Relaxed surfaces of TlInSe2 (I4/mcm)

Miller indices refer to the conventional cell with roughly a = 8.1 Å, c = 6.8 Å. A slab's termination, or an adsorbate's site, needn't be the most stable one. Unless it was free, the lattice is the bulk crystal's, which may come from another functional.

A (110) slab with O added as an adsorbate (4 In, 1 O, 8 Se and 4 Tl atoms), relaxed in r2SCAN+rVV10 with the first 10 atoms held:
17
Lattice="6.6517 0 0 -3.1159 5.8767 0 0 0 25.7992" pbc="T T F"
Tl 2.652 4.408 6.29
Se 4.21 1.469 6.814
In 3.251 0.072 8.786
In -1.483 2.866 8.786
Se 1.051 3.471 8.784
Se -2.399 5.344 8.784
Se 4.21 1.469 10.785
Tl 2.652 4.408 11.579
Tl 0.884 1.469 11.72
Se -0.674 4.408 12.514
In 3.438 0.115 14.276
Se 5.987 0.511 14.4
Se 2.473 2.533 14.403
In 5.041 2.978 14.491
O -0.278 5.573 16.226
Se -0.841 3.935 16.769
Tl 0.95 1.153 17.057

A (110) slab with O added as an adsorbate (4 In, 1 O, 8 Se and 4 Tl atoms), relaxed in r2SCAN+rVV10 with the first 10 atoms held:
17
Lattice="6.6517 0 0 -3.1159 5.8767 0 0 0 25.7992" pbc="T T F"
Tl 2.652 4.408 6.29
Se 4.21 1.469 6.814
In 3.251 0.072 8.786
In -1.483 2.866 8.786
Se 1.051 3.471 8.784
Se -2.399 5.344 8.784
Se 4.21 1.469 10.785
Tl 2.652 4.408 11.579
Tl 0.884 1.469 11.72
Se -0.674 4.408 12.514
Se 2.494 2.478 14.412
In 5.083 2.928 14.481
In 0.263 5.866 14.482
Se 5.922 0.476 14.655
Se -0.93 4.565 16.524
Tl 2.21 2.506 17.492
O 0.306 3.78 17.453

A (110) slab with O added as an adsorbate (4 In, 1 O, 8 Se and 4 Tl atoms), relaxed in r2SCAN+rVV10 with the first 10 atoms held:
17
Lattice="6.6517 0 0 -3.1159 5.8767 0 0 0 25.7992" pbc="T T F"
Tl 2.652 4.408 6.29
Se 4.21 1.469 6.814
In 3.251 0.072 8.786
In -1.483 2.866 8.786
Se 1.051 3.471 8.784
Se -2.399 5.344 8.784
Se 4.21 1.469 10.785
Tl 2.652 4.408 11.579
Tl 0.884 1.469 11.72
Se -0.674 4.408 12.514
O 2.257 5.434 14.241
In 0.236 5.781 14.523
Se -0.061 0.81 14.64
Se 2.74 2.392 14.624
In -1.435 3.054 14.616
Se -0.521 4.432 16.619
Tl 1.285 1.832 17.286

A (110) slab (4 In, 8 Se and 4 Tl atoms), relaxed in r2SCAN+rVV10 with the first 10 atoms held:
16
Lattice="6.6517 0 0 -3.1159 5.8767 0 0 0 25.7992" pbc="T T F"
Tl 2.652 4.408 6.29
Se 4.21 1.469 6.814
In 3.251 0.072 8.786
In -1.483 2.866 8.786
Se 1.051 3.471 8.784
Se -2.399 5.344 8.784
Se 4.21 1.469 10.785
Tl 2.652 4.408 11.579
Tl 0.884 1.469 11.72
Se -0.674 4.408 12.514
Se 5.931 0.528 14.519
Se 2.487 2.413 14.511
In 5.026 3.008 14.514
In 0.278 5.812 14.514
Se -0.671 4.409 16.487
Tl 0.887 1.47 17.008

A (110) slab with S added as an adsorbate (4 In, 1 S, 8 Se and 4 Tl atoms), relaxed in r2SCAN+rVV10 with the first 10 atoms held:
17
Lattice="6.6517 0 0 -3.1159 5.8767 0 0 0 25.7992" pbc="T T F"
Tl 2.652 4.408 6.29
Se 4.21 1.469 6.814
In 3.251 0.072 8.786
In -1.483 2.866 8.786
Se 1.051 3.471 8.784
Se -2.399 5.344 8.784
Se 4.21 1.469 10.785
Tl 2.652 4.408 11.579
Tl 0.884 1.469 11.72
Se -0.674 4.408 12.514
Se 2.455 2.376 14.26
In 5.025 2.745 14.325
Se 6.176 0.394 14.43
In -0.461 5.714 14.848
S 1.712 5.788 16.127
Se -1.332 3.975 16.585
Tl 1.786 3.051 17.161

A (110) slab with S added as an adsorbate (4 In, 1 S, 8 Se and 4 Tl atoms), relaxed in r2SCAN+rVV10 with the first 10 atoms held:
17
Lattice="6.6517 0 0 -3.1159 5.8767 0 0 0 25.7992" pbc="T T F"
Tl 2.652 4.408 6.29
Se 4.21 1.469 6.814
In 3.251 0.072 8.786
In -1.483 2.866 8.786
Se 1.051 3.471 8.784
Se -2.399 5.344 8.784
Se 4.21 1.469 10.785
Tl 2.652 4.408 11.579
Tl 0.884 1.469 11.72
Se -0.674 4.408 12.514
Se 2.469 2.462 14.44
In 0.184 5.858 14.537
Se 5.909 0.522 14.634
In 4.998 3.061 14.582
Se -0.656 4.435 16.488
S 5.796 0.62 16.84
Tl 1.473 2.324 17.436

A (110) slab with S added as an adsorbate (4 In, 1 S, 8 Se and 4 Tl atoms), relaxed in r2SCAN+rVV10 with the first 10 atoms held:
17
Lattice="6.6517 0 0 -3.1159 5.8767 0 0 0 25.7992" pbc="T T F"
Tl 2.652 4.408 6.29
Se 4.21 1.469 6.814
In 3.251 0.072 8.786
In -1.483 2.866 8.786
Se 1.051 3.471 8.784
Se -2.399 5.344 8.784
Se 4.21 1.469 10.785
Tl 2.652 4.408 11.579
Tl 0.884 1.469 11.72
Se -0.674 4.408 12.514
Se 2.411 2.456 14.433
In 4.943 2.952 14.412
In 3.288 0.009 14.507
Se 5.852 0.507 14.674
Se -1.027 4.521 16.5
S 0.501 3.449 17.644
Tl 6.237 0.693 17.76

A (110) slab (4 In, 8 Se and 4 Tl atoms), relaxed in r2SCAN+rVV10 with the first 10 atoms held:
16
Lattice="6.6517 0 0 -3.1159 5.8767 0 0 0 25.7992" pbc="T T F"
Tl 2.652 4.408 6.29
Se 4.21 1.469 6.814
In 3.251 0.072 8.786
In -1.483 2.866 8.786
Se 1.051 3.471 8.784
Se -2.399 5.344 8.784
Se 4.21 1.469 10.785
Tl 2.652 4.408 11.579
Tl 0.884 1.469 11.72
Se -0.674 4.408 12.514
In 3.27 0.005 14.516
Se 5.876 0.395 14.512
Se 2.572 2.517 14.514
In -1.475 2.911 14.514
Se -0.66 4.394 16.489
Tl 2.682 4.398 16.997
